Relaxed structures from a DFT study of these cases:
- a 2-atom Sb cluster on Mo(110)
- a single Sb adatom on Mo(110)
- a 3-atom Sb cluster on Mo(110)
- a 4-atom Sb cluster on Mo(110)
- a 5-atom Sb cluster on Mo(110)
- a 6-atom Sb cluster on Mo(110)

They can include metastable forms and reference structures, such as a clean host or a free molecule. Learned potentials proposed many of the starting structures, and made any amorphous part.

A slab (Mo96Sb4), relaxed in r2SCAN+rVV10 with the first 48 atoms held:
100
Lattice="10.8887 -7.6995 0 7.2591 10.266 0 0 0 25.2" pbc="T T F"
Mo 7.259 -5.133 2
Mo 9.981 -5.133 2
Mo 3.63 -2.566 2
Mo 6.352 -2.566 2
Mo 9.074 -2.566 2
Mo 11.796 -2.566 2
Mo 0 0 2
Mo 2.722 0 2
Mo 5.444 0 2
Mo 8.166 0 2
Mo 10.889 0 2
Mo 13.611 0 2
Mo 1.815 2.566 2
Mo 4.537 2.566 2
Mo 7.259 2.566 2
Mo 9.981 2.566 2
Mo 12.704 2.566 2
Mo 15.426 2.566 2
Mo 3.63 5.133 2
Mo 6.352 5.133 2
Mo 9.074 5.133 2
Mo 11.796 5.133 2
Mo 5.444 7.7 2
Mo 8.166 7.7 2
Mo 9.074 -6.416 4.223
Mo 5.444 -3.85 4.223
Mo 8.166 -3.85 4.223
Mo 10.889 -3.85 4.223
Mo 1.815 -1.283 4.223
Mo 4.537 -1.283 4.223
Mo 7.259 -1.283 4.223
Mo 9.981 -1.283 4.223
Mo 12.704 -1.283 4.223
Mo 0.907 1.283 4.223
Mo 3.63 1.283 4.223
Mo 6.352 1.283 4.223
Mo 9.074 1.283 4.223
Mo 11.796 1.283 4.223
Mo 14.518 1.283 4.223
Mo 2.722 3.85 4.223
Mo 5.444 3.85 4.223
Mo 8.166 3.85 4.223
Mo 10.889 3.85 4.223
Mo 13.611 3.85 4.223
Mo 4.537 6.416 4.223
Mo 7.259 6.416 4.223
Mo 9.981 6.416 4.223
Mo 6.352 8.983 4.223
Mo 11.789 -2.585 6.422
Mo 8.151 -0.014 6.42
Mo 4.542 2.573 6.447
Mo 15.441 2.58 6.42
Mo 11.803 5.152 6.422
Mo 8.162 7.692 6.447
Mo 7.262 -5.129 6.457
Mo 9.985 -5.135 6.454
Mo 3.626 -2.565 6.451
Mo 6.348 -2.565 6.454
Mo 9.071 -2.571 6.456
Mo 0.002 -0.003 6.452
Mo 2.722 0 6.45
Mo 5.442 0.003 6.451
Mo 10.886 -0.004 6.456
Mo 13.606 0.004 6.459
Mo 1.819 2.565 6.451
Mo 7.261 2.568 6.468
Mo 9.986 2.563 6.458
Mo 12.706 2.571 6.456
Mo 3.631 5.135 6.468
Mo 6.352 5.133 6.473
Mo 9.072 5.131 6.468
Mo 5.443 7.698 6.468
Mo 9.083 -6.419 8.571
Mo 10.894 -3.858 8.571
Mo 5.439 -3.842 8.572
Mo 8.167 -3.85 8.589
Mo 4.529 -1.278 8.585
Mo 7.25 -1.281 8.57
Mo 9.971 -1.297 8.577
Mo 12.655 -1.341 8.586
Mo 9.034 1.218 8.584
Mo 0.915 1.278 8.585
Mo 3.632 1.286 8.583
Mo 6.333 1.283 8.587
Mo 14.557 1.348 8.585
Mo 2.728 3.833 8.586
Mo 5.449 3.857 8.599
Mo 10.936 3.908 8.587
Mo 13.62 3.863 8.576
Mo 7.255 6.409 8.599
Mo 9.975 6.434 8.586
Mo 6.37 8.982 8.588
Mo 9.072 8.98 8.582
Mo 11.796 1.283 8.73
Mo 8.166 3.849 8.679
Mo 4.537 6.417 8.677
Sb 13.495 0.088 10.731
Sb 10.097 2.477 10.73
Sb 12.841 0.486 13.462
Sb 10.742 2.076 13.463

A slab (Mo96Sb4), relaxed in RPBE with the first 48 atoms held:
100
Lattice="10.9981 -7.7769 0 7.3321 10.3691 0 0 0 25.4533" pbc="T T F"
Mo 7.332 -5.185 2.02
Mo 10.081 -5.185 2.02
Mo 3.667 -2.592 2.02
Mo 6.416 -2.592 2.02
Mo 9.165 -2.592 2.02
Mo 11.915 -2.592 2.02
Mo 0 0 2.02
Mo 2.749 0 2.02
Mo 5.499 0 2.02
Mo 8.248 0 2.02
Mo 10.998 0 2.02
Mo 13.748 0 2.02
Mo 1.833 2.592 2.02
Mo 4.583 2.592 2.02
Mo 7.332 2.592 2.02
Mo 10.081 2.592 2.02
Mo 12.832 2.592 2.02
Mo 15.581 2.592 2.02
Mo 3.667 5.185 2.02
Mo 6.416 5.185 2.02
Mo 9.165 5.185 2.02
Mo 11.915 5.185 2.02
Mo 5.499 7.777 2.02
Mo 8.248 7.777 2.02
Mo 9.165 -6.481 4.265
Mo 5.499 -3.889 4.265
Mo 8.248 -3.889 4.265
Mo 10.998 -3.889 4.265
Mo 1.833 -1.296 4.265
Mo 4.583 -1.296 4.265
Mo 7.332 -1.296 4.265
Mo 10.081 -1.296 4.265
Mo 12.832 -1.296 4.265
Mo 0.916 1.296 4.265
Mo 3.667 1.296 4.265
Mo 6.416 1.296 4.265
Mo 9.165 1.296 4.265
Mo 11.915 1.296 4.265
Mo 14.664 1.296 4.265
Mo 2.749 3.889 4.265
Mo 5.499 3.889 4.265
Mo 8.248 3.889 4.265
Mo 10.998 3.889 4.265
Mo 13.748 3.889 4.265
Mo 4.583 6.48 4.265
Mo 7.332 6.48 4.265
Mo 10.081 6.48 4.265
Mo 6.416 9.073 4.265
Mo 7.329 -5.179 6.521
Mo 10.085 -5.187 6.536
Mo 6.413 -2.579 6.533
Mo 9.162 -2.59 6.536
Mo 11.917 -2.598 6.521
Mo 2.764 0.008 6.54
Mo 5.485 -0.008 6.54
Mo 8.25 0.018 6.504
Mo 10.995 -0.005 6.513
Mo 13.745 0.003 6.516
Mo 16.492 0.006 6.517
Mo 1.836 2.579 6.533
Mo 4.591 2.605 6.519
Mo 7.346 2.615 6.481
Mo 10.087 2.586 6.517
Mo 12.834 2.589 6.516
Mo 15.584 2.598 6.513
Mo 3.677 5.201 6.481
Mo 6.413 5.187 6.517
Mo 9.167 5.182 6.517
Mo 11.903 5.168 6.481
Mo 8.235 7.754 6.481
Mo 10.99 7.764 6.519
Mo 7.331 10.351 6.504
Mo 15.568 -1.299 8.641
Mo 8.247 3.877 8.641
Mo 11.01 3.891 8.641
Mo 7.334 6.492 8.641
Mo 11.871 -6.529 8.738
Mo 8.275 -3.892 8.732
Mo 10.971 -3.885 8.732
Mo 10.096 -1.301 8.674
Mo 12.815 -1.291 8.665
Mo 7.376 -1.248 8.738
Mo 9.179 1.286 8.652
Mo 11.918 1.289 8.665
Mo 14.66 1.303 8.665
Mo 17.4 1.306 8.652
Mo 6.441 1.353 8.667
Mo 2.803 3.934 8.669
Mo 5.497 3.898 8.66
Mo 13.764 3.883 8.665
Mo 16.483 3.893 8.674
Mo 12.777 6.435 8.669
Mo 10.083 6.471 8.66
Mo 9.14 9.016 8.667
Mo 4.561 -1.336 8.799
Mo 3.687 1.336 8.799
Sb 12.734 -4.933 10.945
Sb 6.513 -2.843 10.945
Sb 2.519 -0.194 11.027
Sb 5.729 0.194 11.027

A slab (Mo96Sb4), relaxed in PBEsol with the first 48 atoms held:
100
Lattice="10.8412 -7.6659 0 7.2275 10.2212 0 0 0 25.0901" pbc="T T F"
Mo 7.227 -5.111 1.991
Mo 9.938 -5.111 1.991
Mo 3.614 -2.555 1.991
Mo 6.324 -2.555 1.991
Mo 9.034 -2.555 1.991
Mo 11.745 -2.555 1.991
Mo 0 0 1.991
Mo 2.71 0 1.991
Mo 5.42 0 1.991
Mo 8.13 0 1.991
Mo 10.841 0 1.991
Mo 13.552 0 1.991
Mo 1.807 2.555 1.991
Mo 4.517 2.555 1.991
Mo 7.227 2.555 1.991
Mo 9.937 2.555 1.991
Mo 12.649 2.555 1.991
Mo 15.359 2.555 1.991
Mo 3.614 5.111 1.991
Mo 6.324 5.111 1.991
Mo 9.035 5.111 1.991
Mo 11.745 5.111 1.991
Mo 5.42 7.666 1.991
Mo 8.13 7.666 1.991
Mo 9.034 -6.388 4.205
Mo 5.42 -3.833 4.205
Mo 8.13 -3.833 4.205
Mo 10.841 -3.833 4.205
Mo 1.807 -1.277 4.205
Mo 4.517 -1.277 4.205
Mo 7.227 -1.278 4.205
Mo 9.938 -1.278 4.205
Mo 12.649 -1.277 4.205
Mo 0.903 1.277 4.205
Mo 3.614 1.277 4.205
Mo 6.324 1.277 4.205
Mo 9.034 1.277 4.205
Mo 11.745 1.277 4.205
Mo 14.455 1.277 4.205
Mo 2.71 3.833 4.205
Mo 5.42 3.833 4.205
Mo 8.13 3.833 4.205
Mo 10.841 3.833 4.205
Mo 13.552 3.833 4.205
Mo 4.517 6.388 4.205
Mo 7.227 6.388 4.205
Mo 9.938 6.388 4.205
Mo 6.324 8.944 4.205
Mo 7.227 -5.105 6.425
Mo 9.941 -5.112 6.441
Mo 9.031 -2.554 6.44
Mo 11.745 -2.561 6.425
Mo 6.322 -2.543 6.435
Mo 2.723 0.008 6.442
Mo 5.408 -0.008 6.442
Mo 8.132 0.015 6.407
Mo 10.838 -0.006 6.418
Mo 13.548 0.002 6.42
Mo 16.257 0.006 6.421
Mo 1.808 2.543 6.435
Mo 9.943 2.549 6.421
Mo 4.524 2.566 6.421
Mo 7.239 2.574 6.386
Mo 12.652 2.553 6.42
Mo 15.362 2.561 6.418
Mo 3.623 5.126 6.386
Mo 6.322 5.113 6.422
Mo 9.036 5.108 6.422
Mo 11.735 5.095 6.386
Mo 8.119 7.647 6.385
Mo 10.835 7.655 6.421
Mo 7.226 10.206 6.407
Mo 12.632 -1.268 8.546
Mo 15.347 -1.278 8.521
Mo 6.353 1.341 8.54
Mo 9.052 1.27 8.532
Mo 11.749 1.272 8.542
Mo 14.451 1.283 8.542
Mo 17.147 1.286 8.532
Mo 5.425 3.849 8.541
Mo 8.129 3.823 8.521
Mo 10.852 3.833 8.522
Mo 13.567 3.823 8.546
Mo 2.765 3.886 8.54
Mo 12.594 6.336 8.539
Mo 7.229 6.398 8.521
Mo 9.934 6.373 8.541
Mo 9.006 8.881 8.54
Mo 11.698 -6.439 8.605
Mo 8.155 -3.839 8.609
Mo 10.818 -3.827 8.608
Mo 9.955 -1.28 8.555
Mo 7.274 -1.227 8.606
Mo 16.244 3.835 8.555
Mo 4.496 -1.321 8.664
Mo 3.635 1.321 8.664
Sb 12.558 -4.88 10.769
Sb 6.415 -2.786 10.769
Sb 2.502 -0.176 10.85
Sb 5.628 0.176 10.85

A slab (Mo96Sb4), relaxed in RPBE with the first 48 atoms held:
100
Lattice="10.9981 -7.7769 0 7.3321 10.3691 0 0 0 25.4533" pbc="T T F"
Mo 7.332 -5.185 2.02
Mo 10.081 -5.185 2.02
Mo 3.667 -2.592 2.02
Mo 6.416 -2.592 2.02
Mo 9.165 -2.592 2.02
Mo 11.915 -2.592 2.02
Mo 0 0 2.02
Mo 2.749 0 2.02
Mo 5.499 0 2.02
Mo 8.248 0 2.02
Mo 10.998 0 2.02
Mo 13.748 0 2.02
Mo 1.833 2.592 2.02
Mo 4.583 2.592 2.02
Mo 7.332 2.592 2.02
Mo 10.081 2.592 2.02
Mo 12.832 2.592 2.02
Mo 15.581 2.592 2.02
Mo 3.667 5.185 2.02
Mo 6.416 5.185 2.02
Mo 9.165 5.185 2.02
Mo 11.915 5.185 2.02
Mo 5.499 7.777 2.02
Mo 8.248 7.777 2.02
Mo 9.165 -6.481 4.265
Mo 5.499 -3.889 4.265
Mo 8.248 -3.889 4.265
Mo 10.998 -3.889 4.265
Mo 1.833 -1.296 4.265
Mo 4.583 -1.296 4.265
Mo 7.332 -1.296 4.265
Mo 10.081 -1.296 4.265
Mo 12.832 -1.296 4.265
Mo 0.916 1.296 4.265
Mo 3.667 1.296 4.265
Mo 6.416 1.296 4.265
Mo 9.165 1.296 4.265
Mo 11.915 1.296 4.265
Mo 14.664 1.296 4.265
Mo 2.749 3.889 4.265
Mo 5.499 3.889 4.265
Mo 8.248 3.889 4.265
Mo 10.998 3.889 4.265
Mo 13.748 3.889 4.265
Mo 4.583 6.48 4.265
Mo 7.332 6.48 4.265
Mo 10.081 6.48 4.265
Mo 6.416 9.073 4.265
Mo 7.334 -5.182 6.522
Mo 10.085 -5.188 6.52
Mo 6.412 -2.589 6.52
Mo 9.163 -2.595 6.522
Mo 11.907 -2.61 6.486
Mo 14.665 -2.588 6.534
Mo 2.749 0 6.514
Mo 5.497 0.004 6.518
Mo 8.235 -0.012 6.487
Mo 10.996 -0.003 6.525
Mo 13.74 0.005 6.524
Mo 16.494 -0.002 6.534
Mo 1.838 2.591 6.518
Mo 4.588 2.6 6.513
Mo 7.336 2.594 6.534
Mo 10.089 2.587 6.524
Mo 12.834 2.595 6.525
Mo 15.595 2.604 6.487
Mo 6.415 5.185 6.543
Mo 9.164 5.181 6.534
Mo 11.922 5.202 6.486
Mo 8.243 7.769 6.513
Mo 10.993 7.778 6.518
Mo 7.335 10.365 6.518
Mo 9.174 -6.483 8.649
Mo 5.494 -3.881 8.648
Mo 11.003 -3.896 8.648
Mo 7.323 -1.294 8.649
Mo 8.248 -3.888 8.664
Mo 12.784 -1.351 8.667
Mo 4.576 -1.291 8.663
Mo 10.072 -1.31 8.656
Mo 9.129 1.234 8.669
Mo 0.923 1.291 8.663
Mo 3.667 1.298 8.661
Mo 6.399 1.296 8.665
Mo 14.7 1.358 8.669
Mo 2.755 3.873 8.666
Mo 5.502 3.892 8.68
Mo 11.045 3.944 8.667
Mo 13.757 3.902 8.656
Mo 7.33 6.477 8.68
Mo 10.076 6.496 8.666
Mo 6.432 9.073 8.665
Mo 9.164 9.071 8.661
Mo 11.915 1.296 8.825
Mo 8.247 3.89 8.755
Mo 4.584 6.479 8.755
Sb 13.625 0.081 10.856
Sb 10.204 2.512 10.857
Sb 13.028 0.563 13.678
Sb 10.811 2.043 13.678

A slab (Mo96Sb4), relaxed in PBEsol with the first 48 atoms held:
100
Lattice="10.8412 -7.6659 0 7.2275 10.2212 0 0 0 25.0901" pbc="T T F"
Mo 7.227 -5.111 1.991
Mo 9.938 -5.111 1.991
Mo 3.614 -2.555 1.991
Mo 6.324 -2.555 1.991
Mo 9.034 -2.555 1.991
Mo 11.745 -2.555 1.991
Mo 0 0 1.991
Mo 2.71 0 1.991
Mo 5.42 0 1.991
Mo 8.13 0 1.991
Mo 10.841 0 1.991
Mo 13.552 0 1.991
Mo 1.807 2.555 1.991
Mo 4.517 2.555 1.991
Mo 7.227 2.555 1.991
Mo 9.937 2.555 1.991
Mo 12.649 2.555 1.991
Mo 15.359 2.555 1.991
Mo 3.614 5.111 1.991
Mo 6.324 5.111 1.991
Mo 9.035 5.111 1.991
Mo 11.745 5.111 1.991
Mo 5.42 7.666 1.991
Mo 8.13 7.666 1.991
Mo 9.034 -6.388 4.205
Mo 5.42 -3.833 4.205
Mo 8.13 -3.833 4.205
Mo 10.841 -3.833 4.205
Mo 1.807 -1.277 4.205
Mo 4.517 -1.277 4.205
Mo 7.227 -1.278 4.205
Mo 9.938 -1.278 4.205
Mo 12.649 -1.277 4.205
Mo 0.903 1.277 4.205
Mo 3.614 1.277 4.205
Mo 6.324 1.277 4.205
Mo 9.034 1.277 4.205
Mo 11.745 1.277 4.205
Mo 14.455 1.277 4.205
Mo 2.71 3.833 4.205
Mo 5.42 3.833 4.205
Mo 8.13 3.833 4.205
Mo 10.841 3.833 4.205
Mo 13.552 3.833 4.205
Mo 4.517 6.388 4.205
Mo 7.227 6.388 4.205
Mo 9.938 6.388 4.205
Mo 6.324 8.944 4.205
Mo 7.229 -5.109 6.425
Mo 9.941 -5.114 6.423
Mo 6.321 -2.552 6.423
Mo 9.033 -2.557 6.425
Mo 11.738 -2.573 6.389
Mo 2.71 0 6.416
Mo 5.419 0.005 6.421
Mo 8.117 -0.012 6.39
Mo 10.84 -0.002 6.429
Mo 13.546 0.004 6.425
Mo 1.812 2.555 6.421
Mo 4.523 2.564 6.415
Mo 7.231 2.559 6.437
Mo 9.944 2.551 6.425
Mo 12.65 2.557 6.429
Mo 15.372 2.567 6.39
Mo 3.616 5.115 6.438
Mo 6.324 5.111 6.446
Mo 9.032 5.106 6.438
Mo 11.752 5.128 6.389
Mo 5.418 7.662 6.437
Mo 8.125 7.658 6.415
Mo 10.836 7.666 6.421
Mo 7.229 10.216 6.421
Mo 9.043 -6.389 8.529
Mo 5.416 -3.825 8.528
Mo 8.131 -3.833 8.54
Mo 10.845 -3.841 8.528
Mo 4.511 -1.273 8.539
Mo 7.219 -1.276 8.529
Mo 9.925 -1.295 8.537
Mo 12.601 -1.337 8.537
Mo 8.994 1.214 8.538
Mo 0.909 1.273 8.54
Mo 3.615 1.279 8.538
Mo 6.305 1.278 8.544
Mo 14.495 1.342 8.538
Mo 2.717 3.815 8.545
Mo 10.889 3.893 8.537
Mo 13.564 3.85 8.537
Mo 9.931 6.406 8.545
Mo 6.343 8.944 8.544
Mo 9.033 8.942 8.538
Mo 5.422 3.834 8.558
Mo 8.132 3.833 8.634
Mo 4.516 6.389 8.635
Mo 7.226 6.387 8.558
Mo 11.745 1.278 8.687
Sb 13.425 0.085 10.68
Sb 10.064 2.471 10.681
Sb 12.857 0.571 13.418
Sb 10.634 1.98 13.417

A slab (Mo96Sb5), relaxed in r2SCAN+rVV10 with the first 48 atoms held:
101
Lattice="10.8887 -7.6995 0 7.2591 10.266 0 0 0 25.2" pbc="T T F"
Mo 7.259 -5.133 2
Mo 9.981 -5.133 2
Mo 3.63 -2.566 2
Mo 6.352 -2.566 2
Mo 9.074 -2.566 2
Mo 11.796 -2.566 2
Mo 0 0 2
Mo 2.722 0 2
Mo 5.444 0 2
Mo 8.166 0 2
Mo 10.889 0 2
Mo 13.611 0 2
Mo 1.815 2.566 2
Mo 4.537 2.566 2
Mo 7.259 2.566 2
Mo 9.981 2.566 2
Mo 12.704 2.566 2
Mo 15.426 2.566 2
Mo 3.63 5.133 2
Mo 6.352 5.133 2
Mo 9.074 5.133 2
Mo 11.796 5.133 2
Mo 5.444 7.7 2
Mo 8.166 7.7 2
Mo 9.074 -6.416 4.223
Mo 5.444 -3.85 4.223
Mo 8.166 -3.85 4.223
Mo 10.889 -3.85 4.223
Mo 1.815 -1.283 4.223
Mo 4.537 -1.283 4.223
Mo 7.259 -1.283 4.223
Mo 9.981 -1.283 4.223
Mo 12.704 -1.283 4.223
Mo 0.907 1.283 4.223
Mo 3.63 1.283 4.223
Mo 6.352 1.283 4.223
Mo 9.074 1.283 4.223
Mo 11.796 1.283 4.223
Mo 14.518 1.283 4.223
Mo 2.722 3.85 4.223
Mo 5.444 3.85 4.223
Mo 8.166 3.85 4.223
Mo 10.889 3.85 4.223
Mo 13.611 3.85 4.223
Mo 4.537 6.416 4.223
Mo 7.259 6.416 4.223
Mo 9.981 6.416 4.223
Mo 6.352 8.983 4.223
Mo 9.962 -5.142 6.415
Mo 6.356 -2.561 6.44
Mo 11.794 -2.581 6.431
Mo 0.018 0.025 6.405
Mo 2.72 -0.021 6.415
Mo 13.627 0.005 6.447
Mo 1.813 2.564 6.449
Mo 4.524 2.559 6.431
Mo 15.435 2.576 6.431
Mo 6.351 5.149 6.447
Mo 11.793 5.129 6.44
Mo 14.512 5.134 6.447
Mo 5.44 7.693 6.449
Mo 8.172 7.712 6.431
Mo 10.892 7.694 6.447
Mo 9.07 -2.564 6.456
Mo 5.448 -0.003 6.456
Mo 8.172 0.008 6.463
Mo 10.896 -0.006 6.477
Mo 7.251 2.571 6.477
Mo 9.976 2.559 6.456
Mo 12.709 2.561 6.462
Mo 3.624 5.125 6.47
Mo 9.067 5.136 6.462
Mo 9.055 -6.393 8.55
Mo 1.843 -1.293 8.55
Mo 10.848 -3.902 8.556
Mo 5.446 -3.848 8.573
Mo 8.143 -3.843 8.591
Mo 4.551 -1.303 8.591
Mo 7.268 -1.271 8.579
Mo 12.728 -1.302 8.62
Mo 3.594 1.227 8.556
Mo 0.902 1.276 8.559
Mo 9.076 1.286 8.603
Mo 14.552 1.339 8.629
Mo 5.418 3.867 8.62
Mo 10.889 3.85 8.58
Mo 13.6 3.856 8.596
Mo 9.99 6.408 8.596
Mo 7.3 6.466 8.629
Mo 6.39 9.037 8.56
Mo 9.971 -1.299 8.667
Mo 6.34 1.268 8.667
Mo 11.795 1.316 8.653
Mo 2.692 3.807 8.721
Mo 8.198 3.86 8.653
Mo 4.525 6.4 8.711
Sb 11.75 -2.734 10.802
Sb 4.395 2.467 10.802
Sb 13.431 0.122 10.868
Sb 6.527 5.004 10.868
Sb 5.648 7.988 10.902

A slab (Mo96Sb5), relaxed in r2SCAN+rVV10 with the first 48 atoms held:
101
Lattice="10.8887 -7.6995 0 7.2591 10.266 0 0 0 25.2" pbc="T T F"
Mo 7.259 -5.133 2
Mo 9.981 -5.133 2
Mo 3.63 -2.566 2
Mo 6.352 -2.566 2
Mo 9.074 -2.566 2
Mo 11.796 -2.566 2
Mo 0 0 2
Mo 2.722 0 2
Mo 5.444 0 2
Mo 8.166 0 2
Mo 10.889 0 2
Mo 13.611 0 2
Mo 1.815 2.566 2
Mo 4.537 2.566 2
Mo 7.259 2.566 2
Mo 9.981 2.566 2
Mo 12.704 2.566 2
Mo 15.426 2.566 2
Mo 3.63 5.133 2
Mo 6.352 5.133 2
Mo 9.074 5.133 2
Mo 11.796 5.133 2
Mo 5.444 7.7 2
Mo 8.166 7.7 2
Mo 9.074 -6.416 4.223
Mo 5.444 -3.85 4.223
Mo 8.166 -3.85 4.223
Mo 10.889 -3.85 4.223
Mo 1.815 -1.283 4.223
Mo 4.537 -1.283 4.223
Mo 7.259 -1.283 4.223
Mo 9.981 -1.283 4.223
Mo 12.704 -1.283 4.223
Mo 0.907 1.283 4.223
Mo 3.63 1.283 4.223
Mo 6.352 1.283 4.223
Mo 9.074 1.283 4.223
Mo 11.796 1.283 4.223
Mo 14.518 1.283 4.223
Mo 2.722 3.85 4.223
Mo 5.444 3.85 4.223
Mo 8.166 3.85 4.223
Mo 10.889 3.85 4.223
Mo 13.611 3.85 4.223
Mo 4.537 6.416 4.223
Mo 7.259 6.416 4.223
Mo 9.981 6.416 4.223
Mo 6.352 8.983 4.223
Mo 7.265 -5.124 6.447
Mo 14.532 -2.544 6.413
Mo 10.884 -0.005 6.442
Mo 7.276 2.582 6.42
Mo 12.707 2.571 6.446
Mo 11.802 5.135 6.449
Mo 8.147 7.671 6.419
Mo 10.881 7.687 6.432
Mo 7.256 10.255 6.443
Mo 9.989 -5.141 6.469
Mo 6.343 -2.557 6.472
Mo 9.075 -2.567 6.464
Mo 11.795 -2.567 6.46
Mo 2.728 0.011 6.466
Mo 5.43 0 6.472
Mo 8.164 -0.002 6.46
Mo 13.603 0.005 6.453
Mo 16.325 0.011 6.457
Mo 1.815 2.554 6.477
Mo 4.546 2.577 6.45
Mo 9.989 2.562 6.451
Mo 15.426 2.573 6.452
Mo 6.352 5.133 6.453
Mo 9.085 5.124 6.454
Mo 9.01 8.874 8.527
Mo 8.169 -3.844 8.6
Mo 9.976 -1.269 8.603
Mo 12.68 -1.265 8.584
Mo 15.418 -1.269 8.567
Mo 9.1 1.267 8.588
Mo 11.798 1.287 8.58
Mo 14.509 1.288 8.592
Mo 17.199 1.294 8.574
Mo 6.392 1.364 8.58
Mo 8.179 3.841 8.568
Mo 10.897 3.84 8.591
Mo 16.328 3.847 8.59
Mo 2.797 3.91 8.565
Mo 5.456 3.862 8.583
Mo 13.618 3.86 8.577
Mo 7.249 6.4 8.556
Mo 10.009 6.378 8.572
Mo 12.701 6.415 8.593
Mo 11.768 -6.446 8.696
Mo 10.848 -3.823 8.671
Mo 4.516 -1.322 8.68
Mo 7.27 -1.302 8.661
Mo 3.656 1.323 8.726
Sb 12.549 -4.739 10.779
Sb 2.489 -0.326 10.783
Sb 5.699 0.074 10.818
Sb 3.705 0.409 13.281
Sb 2.668 2.875 13.407

A slab (Mo96Sb5), relaxed in RPBE with the first 48 atoms held:
101
Lattice="10.9981 -7.7769 0 7.3321 10.3691 0 0 0 25.4533" pbc="T T F"
Mo 7.332 -5.185 2.02
Mo 10.081 -5.185 2.02
Mo 3.667 -2.592 2.02
Mo 6.416 -2.592 2.02
Mo 9.165 -2.592 2.02
Mo 11.915 -2.592 2.02
Mo 0 0 2.02
Mo 2.749 0 2.02
Mo 5.499 0 2.02
Mo 8.248 0 2.02
Mo 10.998 0 2.02
Mo 13.748 0 2.02
Mo 1.833 2.592 2.02
Mo 4.583 2.592 2.02
Mo 7.332 2.592 2.02
Mo 10.081 2.592 2.02
Mo 12.832 2.592 2.02
Mo 15.581 2.592 2.02
Mo 3.667 5.185 2.02
Mo 6.416 5.185 2.02
Mo 9.165 5.185 2.02
Mo 11.915 5.185 2.02
Mo 5.499 7.777 2.02
Mo 8.248 7.777 2.02
Mo 9.165 -6.481 4.265
Mo 5.499 -3.889 4.265
Mo 8.248 -3.889 4.265
Mo 10.998 -3.889 4.265
Mo 1.833 -1.296 4.265
Mo 4.583 -1.296 4.265
Mo 7.332 -1.296 4.265
Mo 10.081 -1.296 4.265
Mo 12.832 -1.296 4.265
Mo 0.916 1.296 4.265
Mo 3.667 1.296 4.265
Mo 6.416 1.296 4.265
Mo 9.165 1.296 4.265
Mo 11.915 1.296 4.265
Mo 14.664 1.296 4.265
Mo 2.749 3.889 4.265
Mo 5.499 3.889 4.265
Mo 8.248 3.889 4.265
Mo 10.998 3.889 4.265
Mo 13.748 3.889 4.265
Mo 4.583 6.48 4.265
Mo 7.332 6.48 4.265
Mo 10.081 6.48 4.265
Mo 6.416 9.073 4.265
Mo 10.062 -5.194 6.479
Mo 6.42 -2.586 6.508
Mo 9.163 -2.589 6.522
Mo 11.917 -2.607 6.495
Mo 0.018 0.026 6.468
Mo 2.747 -0.022 6.479
Mo 5.503 -0.001 6.523
Mo 8.255 0.008 6.531
Mo 11.008 -0.008 6.542
Mo 13.766 0.002 6.512
Mo 1.832 2.591 6.514
Mo 4.568 2.589 6.495
Mo 7.321 2.599 6.542
Mo 10.076 2.584 6.526
Mo 12.838 2.584 6.529
Mo 15.593 2.6 6.495
Mo 3.66 5.176 6.539
Mo 6.411 5.202 6.512
Mo 9.155 5.188 6.529
Mo 11.911 5.179 6.508
Mo 14.658 5.185 6.512
Mo 5.493 7.768 6.514
Mo 8.252 7.791 6.496
Mo 11 7.772 6.512
Mo 9.147 -6.46 8.628
Mo 10.964 -3.937 8.64
Mo 1.858 -1.306 8.628
Mo 3.632 1.248 8.64
Mo 0.913 1.292 8.634
Mo 6.451 9.123 8.642
Mo 5.501 -3.886 8.654
Mo 8.232 -3.881 8.668
Mo 4.595 -1.309 8.668
Mo 7.341 -1.283 8.662
Mo 10.072 -1.312 8.745
Mo 12.858 -1.316 8.707
Mo 6.404 1.282 8.745
Mo 9.168 1.299 8.683
Mo 11.913 1.328 8.733
Mo 14.697 1.347 8.711
Mo 5.472 3.908 8.707
Mo 8.279 3.897 8.733
Mo 10.998 3.889 8.662
Mo 13.741 3.891 8.672
Mo 7.369 6.529 8.711
Mo 10.086 6.475 8.672
Mo 2.721 3.848 8.812
Mo 4.57 6.463 8.799
Sb 11.856 -2.759 10.925
Sb 4.445 2.482 10.925
Sb 13.545 0.141 10.988
Sb 6.616 5.04 10.988
Sb 5.711 8.076 11.021
